Relaxed structures from a DFT study of gaseous AlCl2(NH3); name: amminedichloroaluminium

They can include metastable forms and fragments. An ion may have rearranged or come apart. Learned potentials proposed many of the starting structures.

The neutral form of AlCl2(NH3) (1 Al, 2 Cl, 3 H and 1 N atoms, doublet), relaxed in ωB97X-D3(BJ):
7
pbc="F F F"
Al -0.025 -0.998 -0.839
Cl 2.116 -1.042 -0.721
Cl -0.795 0.365 -2.304
N -0.301 0.241 0.766
H -1.275 0.502 0.894
H 0.228 1.089 0.571
H 0.051 -0.156 1.633

The cation of AlCl2(NH3) (1 Al, 2 Cl, 3 H and 1 N atoms, charge +1, singlet), relaxed in ωB97X-D3(BJ):
7
pbc="F F F"
Al 0.31 -0.368 -0.965
Cl 1.998 -1.481 -0.805
Cl -0.957 0.269 -2.414
N -0.256 0.292 0.787
H -1.273 0.358 0.867
H 0.101 1.231 0.979
H 0.077 -0.3 1.551

The anion of AlCl2(NH3) (1 Al, 2 Cl, 3 H and 1 N atoms, charge -1, singlet), relaxed in ωB97X-D3(BJ):
7
pbc="F F F"
Al 0.682 2.162 -1.791
Cl 0.286 2.213 0.454
Cl -0.327 0.169 -2.246
N -0.362 -1.298 1.064
H 0.584 -1.66 1.134
H -0.569 -1.271 0.069
H -0.294 -0.315 1.316
